Relaxed crystal structures

NiMo2O6 (Pnnm), relaxed in r2SCAN+U:
{"group": "Pnnm", "cell": {"a": 13.887, "b": 4.616, "c": 3.085}, "sites": [["Ni", "2a", 0, 0, 0], ["Mo", "4g", 0.3417, 0.011, 0], ["O", "4g", 0.1055, 0.2941, 0], ["O", "4g", 0.4315, 0.2857, 0], ["O", "4g", 0.7644, 0.3264, 0]]}

NiMo2O6 (C2/m), relaxed in r2SCAN+U:
{"group": "C2/m", "cell": {"a": 9.66, "b": 3.768, "c": 6.484, "beta": 113.66}, "sites": [["Ni", "2a", 0, 0, 0], ["Mo", "4i", 0.8129, 0, 0.3502], ["O", "4i", 0.6428, 0, 0.0969], ["O", "4i", 0.9804, 0, 0.2938], ["O", "4i", 0.7155, 0, 0.5889]]}

NiMo2O6 (P21/c), relaxed in r2SCAN+U:
{"group": "P2_1/c", "cell": {"a": 5.724, "b": 4.755, "c": 14.627, "beta": 101.4}, "sites": [["Ni", "2a", 0, 0, 0], ["Ni", "2b", 0.5, 0, 0], ["Mo", "4e", 0.187, 0.0185, 0.3403], ["Mo", "4e", 0.6533, 0.0246, 0.3446], ["O", "4e", 0.0535, 0.303, 0.1061], ["O", "4e", 0.5509, 0.2725, 0.1006], ["O", "4e", 0.2153, 0.2794, 0.4286], ["O", "4e", 0.716, 0.285, 0.4328], ["O", "4e", 0.384, 0.2986, 0.7596], ["O", "4e", 0.8787, 0.3153, 0.7677]]}

NiMo2O6 (P21212), relaxed in HSE06:
{"group": "P2_12_12", "cell": {"a": 4.759, "b": 14.317, "c": 5.674}, "sites": [["Ni", "2a", 0, 0, 0.1234], ["Ni", "2a", 0, 0, 0.6287], ["Mo", "4c", 0.0184, 0.3404, 0.1422], ["Mo", "4c", 0.0244, 0.3445, 0.6052], ["O", "4c", 0.18, 0.2676, 0.8697], ["O", "4c", 0.1969, 0.2594, 0.3792], ["O", "4c", 0.1971, 0.6063, 0.8752], ["O", "4c", 0.2175, 0.9315, 0.3765], ["O", "4c", 0.2222, 0.9274, 0.8745], ["O", "4c", 0.2252, 0.6003, 0.3725]]}
